Relaxed surfaces of N12Sc5Hf6 (Cmcm)

Miller indices refer to the conventional cell with roughly a = 3.2 Å, b = 10.5 Å, c = 32.3 Å. A slab's termination, or an adsorbate's site, needn't be the most stable one. Unless it was free, the lattice is the bulk crystal's, which may come from another functional.

A (001) slab (12 Hf, 24 N and 10 Sc atoms), relaxed in r2SCAN with the first 23 atoms held:
46
Lattice="3.1546 0 0 1.5773 5.2651 0 0 0 45.9036" pbc="T T F"
N 3.154 4.097 6.355
Sc 3.154 0.041 6.695
N 1.577 1.503 7.623
Hf 3.154 2.954 7.96
N 1.577 4.347 8.867
Hf 1.577 0.515 9.523
N 3.155 1.894 10.236
Sc 1.577 3.337 10.939
N 3.155 4.819 11.58
Hf 3.155 0.935 12.326
N 1.577 2.366 12.938
Sc 3.155 3.809 13.643
N 0 0 14.324
Sc 1.577 1.456 15.004
N 3.155 2.899 15.71
Hf 1.577 4.33 16.322
N 1.577 0.446 17.068
Sc 3.155 1.928 17.708
N 1.577 3.371 18.411
Hf 3.155 4.755 19.169
N 3.155 0.94 19.74
Hf 1.577 2.263 20.635
N 3.155 3.725 21.006
N 1.577 1.21 22.397
Sc 1.577 4.955 22.396
N 3.154 3.723 23.79
Hf 1.576 2.26 24.159
N 3.154 0.937 25.057
Hf 3.153 4.752 25.625
N 1.576 3.37 26.388
Sc 3.153 1.923 27.088
N 1.576 0.442 27.73
Hf 1.575 4.324 28.474
N 3.153 2.891 29.088
Sc 1.575 1.448 29.795
N 4.73 5.259 30.476
Sc 3.153 3.8 31.15
N 1.575 2.353 31.848
Hf 3.152 0.921 32.482
N 3.152 4.805 33.217
Sc 1.575 3.341 33.804
N 3.152 1.873 34.592
Hf 1.575 0.409 35.37
N 1.574 4.277 35.857
Hf 3.152 2.772 36.532
N 1.574 1.61 37.044

A (001) slab with H added as an adsorbate (1 H, 36 Hf, 72 N and 30 Sc atoms), relaxed in r2SCAN with the first 69 atoms held:
139
Lattice="4.7318 5.2651 0 -4.7318 5.2651 0 0 0 45.9036" pbc="T T F"
N -3.155 6.89 6.362
N -0.001 6.89 6.362
N 3.154 6.89 6.362
Hf 0 2.788 6.872
Hf -1.578 8.053 6.872
Hf 1.577 8.053 6.872
N -1.578 4.293 7.548
N 1.577 4.293 7.548
N -0.001 9.558 7.548
Hf -3.155 5.691 8.037
Hf 0 5.691 8.037
Hf 3.154 5.691 8.037
N 0 1.889 8.812
N -1.578 7.154 8.812
N 1.577 7.154 8.812
Sc -1.577 3.356 9.598
Sc 1.577 3.356 9.598
Sc 0 8.621 9.598
N -3.155 4.819 10.188
N 0 4.819 10.188
N 3.155 4.819 10.188
Hf 0 0.935 10.934
Hf -1.577 6.2 10.934
Hf 1.577 6.2 10.934
N -1.577 2.366 11.546
N 1.577 2.366 11.546
N 0 7.631 11.546
Sc -3.155 3.809 12.251
Sc 0 3.809 12.251
Sc 3.155 3.809 12.251
N 0 0 12.932
N -1.577 5.265 12.932
N 1.577 5.265 12.932
Sc -3.155 6.721 13.612
Sc 0 6.721 13.612
Sc 3.155 6.721 13.612
N 0 2.899 14.318
N -1.577 8.164 14.318
N 1.577 8.164 14.318
Hf -1.577 4.33 14.93
Hf 1.577 4.33 14.93
Hf 0 9.595 14.93
N -3.155 5.711 15.675
N 0 5.711 15.675
N 3.155 5.711 15.675
Sc 0 1.928 16.316
Sc -1.577 7.194 16.316
Sc 1.577 7.194 16.316
N -1.577 3.371 17.019
N 1.577 3.371 17.019
N 0 8.636 17.019
Hf -3.155 4.755 17.777
Hf 0 4.755 17.777
Hf 3.155 4.755 17.777
N 0 0.94 18.348
N -1.577 6.205 18.348
N 1.577 6.205 18.348
Hf -1.577 2.263 19.243
Hf 1.577 2.263 19.243
Hf 0 7.528 19.243
N -3.155 3.725 19.614
N 0 3.725 19.614
N 3.155 3.725 19.614
Sc -1.577 4.958 21.006
Sc 1.577 4.958 21.006
N -3.155 6.475 21.006
N 0 6.475 21.006
N 3.155 6.475 21.006
Sc 0 10.223 21.006
N -3.155 3.73 22.398
N 0.001 3.729 22.399
N 3.153 3.729 22.399
Hf -1.578 2.265 22.767
Hf 1.577 2.262 22.765
Hf 0 7.53 22.767
N -0.001 0.945 23.666
N -1.577 6.21 23.666
N 1.577 6.21 23.665
Hf -3.155 4.759 24.233
Hf -0.001 4.759 24.229
Hf 3.154 4.759 24.229
N -1.578 3.375 24.997
N 1.577 3.377 25.002
N -0.001 8.64 24.997
Sc -0.001 1.932 25.691
Sc -1.578 7.197 25.691
Sc 1.577 7.198 25.691
N -3.155 5.718 26.341
N 0 5.718 26.344
N 3.153 5.718 26.344
Hf -1.579 4.333 27.08
Hf 1.576 4.334 27.083
Hf 0 9.598 27.08
N 0 2.906 27.696
N -1.579 8.171 27.696
N 1.576 8.171 27.697
Sc -3.156 6.726 28.4
Sc -0.001 6.729 28.405
Sc 3.153 6.729 28.405
N -0.001 0.004 29.075
N -1.578 5.269 29.075
N 1.576 5.27 29.075
Sc -3.156 3.815 29.772
Sc -0.001 3.817 29.776
Sc 3.153 3.817 29.776
N -1.578 2.37 30.458
N 1.576 2.37 30.462
N -0.002 7.635 30.458
Hf 0.001 0.945 31.069
Hf -1.58 6.21 31.069
Hf 1.576 6.217 31.084
N -3.156 4.811 31.823
N -0.003 4.809 31.826
N 3.155 4.809 31.826
Sc -1.574 3.332 32.473
Sc 1.576 3.326 32.479
Sc -0.006 8.598 32.473
N -0.003 1.89 33.16
N -1.577 7.155 33.159
N 1.576 7.176 33.192
Hf -0.003 5.752 33.84
Hf 3.154 5.752 33.84
Hf -3.156 5.768 33.856
N 1.576 4.32 34.549
N -1.585 4.331 34.565
N 0.005 9.596 34.564
Hf 1.576 8.148 35.326
Hf 0 2.937 35.424
Hf -1.58 8.202 35.425
N -3.156 6.718 35.785
N 0.012 6.743 35.793
N 3.14 6.743 35.792
Sc -1.536 5.303 36.63
Sc 4.688 5.304 36.628
Sc 1.575 5.269 36.659
N -0.015 4.072 37.048
N 3.167 4.073 37.047
N -3.157 4.043 37.123
H 1.574 8.714 37.949

A (001) slab with H added as an adsorbate (1 H, 36 Hf, 72 N and 30 Sc atoms), relaxed in r2SCAN with the first 69 atoms held:
139
Lattice="4.7318 5.2651 0 -4.7318 5.2651 0 0 0 45.9036" pbc="T T F"
N -3.155 4.097 6.355
N -0.001 4.097 6.355
N 3.154 4.097 6.355
Sc -0.001 0.041 6.695
Sc -1.578 5.306 6.695
Sc 1.577 5.306 6.695
N -3.155 6.768 7.623
N 0 6.768 7.623
N 3.154 6.768 7.623
Hf 0 2.954 7.96
Hf -1.578 8.219 7.96
Hf 1.577 8.219 7.96
N -1.578 4.347 8.867
N 1.577 4.347 8.867
N 0 9.612 8.867
Hf -3.154 5.781 9.523
Hf 0 5.781 9.523
Hf 3.155 5.781 9.523
N 0 1.894 10.236
N -1.577 7.16 10.236
N 1.577 7.16 10.236
Sc -1.577 3.337 10.939
Sc 1.577 3.337 10.939
Sc 0 8.602 10.939
N -3.155 4.819 11.58
N 0 4.819 11.58
N 3.155 4.819 11.58
Hf 0 0.935 12.326
Hf -1.577 6.2 12.326
Hf 1.577 6.2 12.326
N -1.577 2.366 12.938
N 1.577 2.366 12.938
N 0 7.631 12.938
Sc -3.155 3.809 13.643
Sc 0 3.809 13.643
Sc 3.155 3.809 13.643
N 0 0 14.324
N -1.577 5.265 14.324
N 1.577 5.265 14.324
Sc -3.155 6.721 15.004
Sc 0 6.721 15.004
Sc 3.155 6.721 15.004
N 0 2.899 15.71
N -1.577 8.164 15.71
N 1.577 8.164 15.71
Hf -1.577 4.33 16.322
Hf 1.577 4.33 16.322
Hf 0 9.595 16.322
N -3.155 5.711 17.068
N 0 5.711 17.068
N 3.155 5.711 17.068
Sc 0 1.928 17.708
Sc -1.577 7.194 17.708
Sc 1.577 7.194 17.708
N -1.577 3.371 18.411
N 1.577 3.371 18.411
N 0 8.636 18.411
Hf -3.155 4.755 19.169
Hf 0 4.755 19.169
Hf 3.155 4.755 19.169
N 0 0.94 19.74
N -1.577 6.205 19.74
N 1.577 6.205 19.74
Hf -1.577 2.263 20.635
Hf 1.577 2.263 20.635
Hf 0 7.528 20.635
N -3.155 3.725 21.006
N 0 3.725 21.006
N 3.155 3.725 21.006
Sc -1.578 4.955 22.397
Sc 1.577 4.954 22.394
N -3.155 6.476 22.396
N 0 6.475 22.397
N 3.153 6.475 22.397
Sc 0 10.22 22.397
N -3.156 3.726 23.789
N -0.003 3.727 23.788
N 3.155 3.727 23.788
Hf -1.578 2.262 24.158
Hf 1.576 2.261 24.16
Hf -0.002 7.527 24.158
N 0 0.938 25.051
N -1.579 6.203 25.051
N 1.576 6.204 25.056
Hf -3.156 4.756 25.622
Hf -0.001 4.755 25.621
Hf 3.153 4.755 25.621
N -1.578 3.37 26.39
N 1.576 3.369 26.386
N -0.002 8.635 26.39
Sc -0.001 1.926 27.082
Sc -1.578 7.191 27.082
Sc 1.576 7.19 27.08
N -3.156 5.711 27.732
N -0.002 5.713 27.732
N 3.154 5.713 27.732
Hf -1.578 4.326 28.469
Hf 1.576 4.323 28.467
Hf -0.001 9.591 28.469
N -0.001 2.898 29.089
N -1.579 8.163 29.089
N 1.576 8.164 29.086
Sc -3.156 6.718 29.792
Sc -0.002 6.716 29.793
Sc 3.154 6.716 29.793
N -1.577 5.265 30.472
N 1.576 5.264 30.477
N 4.729 5.265 30.472
Sc 0 3.807 31.146
Sc 3.152 3.807 31.146
Sc -3.156 3.812 31.162
N -1.579 2.356 31.838
N 1.576 2.356 31.842
N -0.001 7.621 31.838
Hf -0.008 0.935 32.486
Hf -1.572 6.2 32.485
Hf 1.576 6.193 32.482
N -3.156 4.799 33.216
N -0.003 4.809 33.211
N 3.154 4.809 33.211
Sc -1.576 3.34 33.807
Sc 1.576 3.35 33.808
Sc -0.004 8.605 33.807
N 0.006 1.88 34.59
N -1.586 7.145 34.59
N 1.576 7.145 34.584
Hf -3.156 5.648 35.277
Hf 0 5.685 35.36
Hf 3.151 5.685 35.359
N -1.593 4.278 35.889
N 1.576 4.252 35.853
N 0.012 9.543 35.889
Hf -0.036 2.813 36.487
Hf 1.576 8.039 36.522
Hf -1.545 8.079 36.487
N 3.167 6.872 37.05
N -0.016 6.872 37.05
N -3.157 6.897 37.197
H -3.153 6.258 37.984
